Relaxed structures from a DFT study of these cases:
- interstitial Ar in NiAl (Pm-3m)
- a neutral Al vacancy in NiAl (Pm-3m); reconstructed, with one Ni atom moved from its own site to a site of Al
- Ar trapped at a vacancy of Al in NiAl (Pm-3m)
- a neutral Ni vacancy in NiAl (Pm-3m)
- Ar trapped at a vacancy of Ni in NiAl (Pm-3m)
- Ar migration by the interstitial mechanism in NiAl (Pm-3m)

They can include metastable forms, forms that only their symmetry keeps from distorting, and reference structures, such as a clean host or a free molecule. Many lattices were held, and may come from another functional. Learned potentials proposed many of the starting structures, and made any amorphous part.

A supercell (54 Al, 1 Ar and 54 Ni atoms), relaxed in r2SCAN:
109
Lattice="8.5857 0 8.5857 0 8.5857 8.5857 -8.5857 0 8.5857" pbc="T T T"
Al -1.501 1.427 4.308
Al 1.091 1.427 4.805
Ni 2.864 0.039 5.736
Ni 2.865 2.812 5.734
Ni -2.861 2.868 5.739
Ni -0.092 3.055 5.779
Al -4.283 1.427 7.137
Al -1.385 1.427 7.13
Al 4.304 1.426 7.173
Al -1.448 4.33 7.192
Al 1.448 4.295 7.162
Al 1.431 1.427 7.291
Ni -2.812 -0.001 8.534
Ni -2.811 2.855 8.535
Ni -0.089 8.388 8.532
Ni -5.722 0.039 8.575
Ni -5.721 2.815 8.577
Ni -0.004 2.9 8.592
Ni 2.876 2.867 8.594
Ni 0.014 5.712 8.597
Ni 2.849 5.717 8.577
Al -7.49 1.429 9.509
Al -4.156 1.427 9.947
Al -4.206 4.347 9.905
Al -1.397 1.427 10.011
Al 1.428 1.427 10.043
Al 4.282 1.427 10.014
Al 7.086 1.426 10.004
Al -1.426 4.295 10.018
Al 1.438 4.29 10.028
Al 4.289 4.285 10.007
Al -1.476 7.115 10.021
Al 1.433 7.152 10.03
Ni -2.84 2.871 11.447
Ni -0.019 2.88 11.448
Ni 2.883 2.875 11.448
Ni 5.682 2.868 11.448
Ni 8.396 2.91 11.447
Ni -5.39 3.249 11.444
Ni -5.695 5.739 11.447
Ni -2.868 5.715 11.449
Ni -0.01 5.729 11.448
Ni 2.89 5.7 11.448
Ni 5.716 5.725 11.447
Ni 3.197 8.186 11.448
Ni -0.19 8.528 11.45
Ar -6.467 1.423 11.452
Al -4.155 1.426 12.949
Al -1.397 1.426 12.885
Al 1.428 1.427 12.853
Al 4.282 1.427 12.883
Al -7.153 4.287 12.865
Al -1.425 4.294 12.878
Al 1.437 4.289 12.867
Al 4.29 4.286 12.888
Al 7.109 4.326 12.875
Al -1.476 7.114 12.877
Al -4.296 7.154 12.889
Al 1.433 7.151 12.867
Al -4.209 4.345 12.99
Al 4.378 7.093 12.993
Ni -0.004 2.899 14.303
Ni 2.876 2.868 14.302
Ni -5.737 5.722 14.316
Ni -2.861 5.744 14.339
Ni 0.013 5.712 14.299
Ni 2.849 5.716 14.318
Ni 5.726 5.694 14.341
Ni -5.71 8.572 14.301
Ni -2.861 8.572 14.325
Ni -2.811 2.855 14.36
Ni -0.091 8.385 14.366
Ni 5.775 8.584 14.362
Al 1.431 1.427 15.606
Al -4.306 4.284 15.745
Al -1.448 4.329 15.704
Al 1.448 4.294 15.733
Al 4.28 4.285 15.737
Al -7.138 7.145 15.732
Al 7.139 7.11 15.705
Al -4.305 7.154 15.735
Al 4.281 7.154 15.746
Al -1.385 1.427 15.765
Al -1.449 7.109 15.778
Al 1.448 7.144 15.75
Ni -0.092 3.052 17.117
Ni -2.861 5.693 17.141
Ni 5.726 5.746 17.142
Ni -2.861 2.866 17.157
Ni 0.013 5.726 17.183
Ni 2.849 5.723 17.165
Ni -0.005 8.54 17.177
Ni 2.877 8.572 17.18
Ni 5.725 8.572 17.157
Al -4.208 7.093 18.488
Al -1.477 4.325 18.606
Al 1.432 4.287 18.616
Al -1.426 7.145 18.603
Al 1.437 7.15 18.614
Al 4.29 7.154 18.595
Ni -0.011 5.711 20.033
Ni -2.84 8.567 20.032
Ni -0.019 8.559 20.033
Ni 2.883 8.565 20.034
Ni 5.683 8.571 20.035
Al -1.426 7.145 21.463
Al 1.438 7.149 21.453
Ni 0.013 5.727 22.883
Ni -0.004 8.54 22.889

A supercell (53 Al and 54 Ni atoms), relaxed in r2SCAN:
107
Lattice="8.5857 0 8.5857 0 8.5857 8.5857 -8.5857 0 8.5857" pbc="T T T"
Ni -2.859 0.004 2.869
Ni 1.482 1.49 4.239
Al -1.375 1.434 4.292
Ni -2.858 0.013 5.712
Ni 0.004 0.006 5.715
Ni -2.859 2.856 5.719
Ni -0.006 2.872 5.726
Ni 2.887 2.89 5.795
Al 1.431 1.434 7.093
Al -4.291 1.427 7.155
Al -1.433 1.437 7.155
Al 4.298 1.425 7.157
Al -1.431 4.289 7.152
Al 1.423 4.302 7.157
Ni -8.569 0.019 8.604
Ni -5.739 0.029 8.613
Ni -2.862 0.003 8.584
Ni 0.011 0.013 8.579
Ni 2.853 0.005 8.579
Ni 5.721 0 8.586
Ni -2.881 2.867 8.603
Ni 0.002 2.856 8.579
Ni 2.858 2.86 8.567
Ni -2.867 5.721 8.59
Ni -0.002 5.724 8.587
Al -1.431 1.427 10.012
Al 1.433 1.436 10.015
Al 4.29 1.434 10.017
Al 7.151 1.426 10.011
Al -4.312 1.455 10.037
Al -1.43 4.296 10.014
Al 1.432 4.293 10.017
Al 4.29 4.293 10.015
Al -1.43 7.158 10.022
Al 1.423 7.153 10.011
Al -4.331 4.258 10.054
Al -7.103 1.486 10.172
Ni -0.019 2.866 11.444
Ni 2.866 2.869 11.443
Ni 8.51 2.891 11.424
Ni -2.881 5.708 11.444
Ni 2.887 8.514 11.425
Ni -0.005 8.583 11.443
Ni -2.888 0.029 11.462
Ni -0.003 -0.001 11.45
Ni -2.837 2.855 11.457
Ni 5.738 2.861 11.451
Ni 0.001 5.729 11.455
Ni 2.858 5.741 11.452
Al -4.445 1.486 12.825
Al -7.103 4.145 12.825
Al -1.434 1.429 12.883
Al 1.434 1.437 12.876
Al 4.29 1.435 12.876
Al -4.314 4.275 12.855
Al -1.43 4.297 12.884
Al 1.432 4.293 12.876
Al 4.29 4.293 12.877
Al 7.15 4.302 12.886
Al -4.291 7.159 12.884
Al -1.434 7.154 12.874
Al 1.431 7.212 12.877
Al 4.299 7.153 12.886
Ni -2.878 0.019 14.291
Ni 0 0.003 14.307
Ni -2.887 2.851 14.282
Ni -0.005 2.861 14.312
Ni 2.864 2.867 14.328
Ni -8.569 5.71 14.291
Ni -5.737 5.702 14.282
Ni -2.863 5.726 14.308
Ni 0.01 5.73 14.298
Ni 2.854 5.729 14.305
Ni 5.722 5.725 14.311
Ni -5.727 8.584 14.312
Ni 2.868 8.582 14.31
Al -1.431 1.435 15.741
Al 1.426 1.429 15.745
Al -4.285 4.304 15.743
Al -1.427 4.287 15.738
Al 1.425 4.297 15.74
Al 4.294 4.296 15.741
Al -7.154 7.158 15.741
Al -4.302 7.162 15.738
Al -1.423 7.166 15.731
Al 1.434 7.155 15.741
Al 4.287 7.158 15.738
Al 7.159 7.161 15.738
Ni 2.852 2.854 17.148
Ni -2.859 2.865 17.168
Ni 0.026 2.85 17.198
Ni -5.724 5.73 17.168
Ni -2.859 5.73 17.168
Ni 0 5.726 17.17
Ni 2.865 5.708 17.189
Al -1.435 4.304 18.595
Al 1.452 4.276 18.623
Al -4.285 7.154 18.595
Al -1.427 7.162 18.608
Al 1.424 7.158 18.598
Al 4.293 7.158 18.599
Ni -2.86 5.729 20.031
Ni 0.026 5.701 20.047
Ni 2.853 5.751 20.043
Ni 2.863 8.569 20.03
Al -1.431 7.157 21.462
Al 1.426 7.155 21.468

A supercell (53 Al, 1 Ar and 54 Ni atoms), relaxed in r2SCAN:
108
Lattice="8.5857 0 8.5857 0 8.5857 8.5857 -8.5857 0 8.5857" pbc="T T T"
Al -1.504 1.432 4.294
Ar 1.429 1.425 4.292
Ni -0.093 2.956 5.814
Al -4.295 1.432 7.154
Al -1.434 1.431 7.158
Al 1.431 1.431 7.222
Al 4.296 1.432 7.158
Al -1.456 4.318 7.178
Al 1.431 4.296 7.157
Ni -2.863 0.01 8.586
Ni 5.723 0.01 8.586
Ni -2.862 2.853 8.586
Ni -0.01 2.873 8.594
Ni 2.871 2.872 8.594
Ni 5.724 2.853 8.586
Ni -2.862 5.724 8.586
Ni 0.009 5.723 8.586
Ni 2.852 5.725 8.586
Al -7.155 1.431 9.948
Al -4.29 1.432 10.015
Al -1.43 1.431 10.017
Al 1.43 1.431 10.029
Al 4.291 1.432 10.018
Al 7.151 1.431 10.014
Al -4.268 4.318 9.993
Al -1.432 4.294 10.015
Al 1.431 4.292 10.018
Al 4.293 4.294 10.014
Al -1.457 7.13 9.993
Al 1.431 7.152 10.014
Ni -2.852 2.874 11.438
Ni -0.009 2.871 11.438
Ni 2.87 2.871 11.438
Ni 5.714 2.874 11.439
Ni -5.629 2.956 11.358
Ni -0.012 5.715 11.438
Ni 2.873 5.714 11.439
Ni -0.095 8.491 11.356
Ni -2.863 5.724 11.458
Ni 5.723 5.724 11.458
Al -4.223 1.431 12.879
Al -1.416 1.431 12.879
Al 1.43 1.431 12.879
Al 4.277 1.431 12.879
Al -4.289 4.297 12.879
Al -1.43 4.293 12.879
Al 1.43 4.278 12.879
Al 4.292 4.293 12.879
Al 7.15 4.298 12.879
Al -7.155 4.364 12.879
Al 1.431 7.082 12.879
Al -4.294 7.157 12.879
Al -1.436 7.15 12.879
Al 4.297 7.151 12.879
Ni -2.853 2.874 14.32
Ni -0.009 2.871 14.32
Ni 2.87 2.871 14.32
Ni 5.714 2.874 14.32
Ni -5.713 5.734 14.32
Ni -2.863 5.724 14.3
Ni -0.011 5.715 14.32
Ni 2.873 5.715 14.32
Ni 5.723 5.724 14.301
Ni 8.575 5.734 14.32
Ni -5.716 8.577 14.32
Ni -2.871 8.575 14.32
Ni 5.733 8.575 14.32
Ni -5.631 2.956 14.4
Ni -0.096 8.491 14.402
Ni 2.956 8.493 14.402
Al -1.43 1.431 15.741
Al 1.43 1.431 15.729
Al -1.432 4.294 15.743
Al 1.431 4.292 15.74
Al 4.293 4.294 15.744
Al -7.155 7.157 15.741
Al -4.293 7.154 15.743
Al 1.431 7.152 15.744
Al 7.153 7.154 15.743
Al -4.269 4.318 15.764
Al -1.457 7.13 15.766
Al 4.318 7.13 15.765
Ni -0.011 2.874 17.165
Ni 2.872 2.872 17.164
Ni -2.862 5.724 17.172
Ni 0.009 5.723 17.172
Ni 2.852 5.724 17.172
Ni -5.713 8.576 17.164
Ni -0.011 8.576 17.18
Ni 2.873 8.576 17.18
Ni 8.574 8.575 17.164
Al -1.456 4.318 18.58
Al 1.431 4.296 18.601
Al -4.268 7.13 18.579
Al -1.432 7.154 18.601
Al 1.43 7.157 18.603
Al 4.293 7.154 18.601
Ni -0.094 2.955 19.944
Ni -5.63 8.492 19.942
Ni -0.011 5.734 20.024
Ni 2.873 5.734 20.024
Ni -2.853 8.575 20.024
Ni -0.01 8.577 20.024
Ni 2.87 8.578 20.024
Ni 5.714 8.575 20.024
Al -1.431 7.155 21.465
Al 1.43 7.17 21.465
Ni -0.01 8.577 22.905

A supercell (54 Al and 53 Ni atoms), relaxed in r2SCAN:
107
Lattice="8.5857 0 8.5857 0 8.5857 8.5857 -8.5857 0 8.5857" pbc="T T T"
Ni -2.845 0.001 2.846
Ni 2.845 0.001 2.846
Ni 0 2.846 2.846
Ni 0 0.001 2.902
Al -1.437 1.438 4.295
Al 1.437 1.438 4.295
Ni -5.74 0.001 5.74
Ni -2.865 0.001 5.722
Ni 0 0.001 5.701
Ni 2.865 0.001 5.723
Ni 5.741 0.001 5.74
Ni -2.86 2.861 5.726
Ni 0 2.866 5.723
Ni 2.86 2.861 5.726
Ni 0 5.741 5.74
Al -4.291 1.438 7.149
Al 4.292 1.438 7.15
Al -1.437 4.292 7.149
Al 1.437 4.292 7.15
Al -1.428 1.429 7.158
Al 1.428 1.429 7.158
Ni -5.686 0.001 8.586
Ni -2.884 0.001 8.586
Ni 0.001 0.002 8.586
Ni 2.884 0.001 8.586
Ni 5.686 0.001 8.586
Ni -5.741 2.845 8.586
Ni 5.742 2.845 8.586
Ni -2.862 2.864 8.586
Ni 0 2.885 8.586
Ni 2.863 2.864 8.586
Ni -2.844 5.742 8.586
Ni 0 5.687 8.586
Ni 2.844 5.742 8.586
Al -7.186 1.401 9.985
Al -4.291 1.438 10.022
Al -1.428 1.429 10.014
Al 1.428 1.429 10.014
Al 4.292 1.438 10.022
Al 7.186 1.401 9.985
Al -4.292 4.294 10.012
Al -1.437 4.292 10.023
Al 1.437 4.292 10.023
Al 4.293 4.294 10.012
Al -1.4 7.187 9.985
Al 1.4 7.187 9.986
Ni -2.865 0.001 11.45
Ni 2.865 0.001 11.449
Ni -5.729 2.858 11.442
Ni -2.86 2.861 11.446
Ni 0 2.865 11.45
Ni 2.861 2.861 11.446
Ni 5.729 2.858 11.441
Ni -2.856 5.73 11.442
Ni 0 5.742 11.432
Ni 2.857 5.73 11.442
Ni 0 0 11.471
Al -4.293 1.428 12.879
Al -1.437 1.438 12.877
Al 1.438 1.438 12.877
Al 4.293 1.428 12.879
Al -7.158 4.294 12.879
Al -4.293 4.293 12.879
Al -1.427 4.294 12.879
Al 1.428 4.294 12.879
Al 4.293 4.294 12.879
Al 7.159 4.294 12.879
Al -1.437 7.149 12.881
Al 1.438 7.149 12.881
Al -4.293 7.159 12.879
Al 4.293 7.159 12.879
Ni 0 0.001 14.27
Ni 0.001 2.846 14.326
Ni -2.856 2.857 14.316
Ni 2.857 2.857 14.316
Ni -5.729 5.73 14.316
Ni -2.86 5.726 14.311
Ni 0 5.722 14.308
Ni 2.86 5.726 14.312
Ni 5.729 5.73 14.316
Al -4.293 4.294 15.746
Al -1.437 4.295 15.735
Al 1.437 4.295 15.735
Al 4.293 4.294 15.746
Al -4.291 7.15 15.735
Al 4.292 7.15 15.735
Al -1.428 7.159 15.744
Al 1.428 7.159 15.744
Al -1.4 1.401 15.772
Al 1.4 1.401 15.772
Al -7.186 7.187 15.772
Al 7.186 7.187 15.772
Ni 0 2.901 17.172
Ni -2.863 5.724 17.172
Ni 0 5.703 17.172
Ni 2.863 5.724 17.172
Al -1.437 4.295 18.608
Al 1.437 4.295 18.608
Al -4.291 7.15 18.608
Al 4.292 7.149 18.608
Al -1.427 7.159 18.6
Al 1.428 7.159 18.6
Ni -2.86 5.726 20.032
Ni 0 5.722 20.035
Ni 2.861 5.726 20.032
Al -1.437 7.149 21.462
Al 1.438 7.149 21.462

A supercell (54 Al, 1 Ar and 53 Ni atoms), relaxed in r2SCAN:
108
Lattice="8.5857 0 8.5857 0 8.5857 8.5857 -8.5857 0 8.5857" pbc="T T T"
Ni -2.837 0 2.837
Ni 2.838 0 2.838
Ni 0 2.839 2.837
Ni 0.001 0.001 2.954
Al -1.44 1.44 4.314
Al 1.44 1.441 4.314
Ni -5.747 0 5.749
Ni -2.863 0 5.722
Ni 0 0 5.721
Ni 2.863 0 5.722
Ni 5.748 0 5.749
Ni 0 2.864 5.722
Ni 0 5.748 5.748
Al -4.268 1.44 7.145
Al 4.269 1.44 7.146
Al -1.439 4.27 7.146
Al 1.44 4.269 7.146
Al -1.427 1.428 7.157
Al 1.428 1.428 7.157
Ar -8.575 0.005 8.586
Ni -5.627 0.001 8.586
Ni -2.86 0.001 8.586
Ni 0 0.001 8.586
Ni 2.861 0 8.586
Ni 5.63 0.001 8.586
Ni -5.746 2.84 8.586
Ni 5.747 2.84 8.586
Ni -2.865 2.866 8.586
Ni 0 2.862 8.586
Ni 2.866 2.866 8.586
Ni 0 5.63 8.587
Ni -2.839 5.747 8.586
Ni 2.84 5.747 8.586
Al -4.268 1.44 10.027
Al -1.427 1.428 10.015
Al 1.428 1.428 10.015
Al 4.269 1.44 10.026
Al -4.292 4.294 10.002
Al -1.439 4.27 10.027
Al 1.44 4.269 10.027
Al 4.293 4.293 10.002
Al -7.053 1.533 10.116
Al 7.056 1.53 10.113
Al -1.528 7.057 10.112
Al 1.531 7.056 10.115
Ni 2.863 0 11.45
Ni 0 5.748 11.424
Ni -2.863 0 11.45
Ni 0 0 11.451
Ni -5.679 2.907 11.491
Ni -2.863 2.865 11.453
Ni 0 2.863 11.45
Ni 2.864 2.864 11.452
Ni 5.68 2.906 11.49
Ni -5.721 5.723 11.452
Ni -2.904 5.681 11.489
Ni 2.906 5.68 11.49
Ni 5.722 5.722 11.453
Al -4.293 1.416 12.879
Al -1.44 1.44 12.858
Al 1.441 1.441 12.858
Al 4.293 1.416 12.879
Al -7.17 4.293 12.879
Al -4.292 4.294 12.879
Al -1.415 4.293 12.879
Al 1.415 4.293 12.879
Al 4.294 4.294 12.879
Al 7.171 4.293 12.879
Al -1.44 7.146 12.899
Al 1.44 7.146 12.9
Al -4.292 7.171 12.879
Al 4.293 7.171 12.879
Ni 0.001 0.001 14.219
Ni 0 2.838 14.335
Ni -5.721 2.865 14.306
Ni -2.905 2.906 14.268
Ni 2.907 2.907 14.266
Ni 5.722 2.865 14.305
Ni -5.679 5.68 14.267
Ni -2.863 5.723 14.305
Ni 0 5.723 14.308
Ni 2.864 5.722 14.305
Ni 5.681 5.681 14.269
Al -1.53 1.53 15.644
Al 1.533 1.533 15.642
Al -7.055 7.055 15.643
Al 7.057 7.057 15.646
Al -1.44 4.317 15.731
Al 1.44 4.318 15.731
Al -4.268 7.146 15.731
Al 4.27 7.147 15.732
Al -1.428 7.159 15.743
Al 1.428 7.159 15.743
Al -4.293 4.293 15.755
Al 4.293 4.294 15.755
Ni 0.001 2.96 17.171
Ni -2.866 5.721 17.172
Ni 0 5.726 17.172
Ni 2.866 5.721 17.172
Al -1.44 4.317 18.612
Al 1.44 4.318 18.612
Al -4.269 7.147 18.612
Al 4.27 7.147 18.612
Al -1.428 7.159 18.601
Al 1.428 7.159 18.601
Ni 0 5.723 20.036
Al -1.439 7.146 21.444
Al 1.44 7.146 21.444
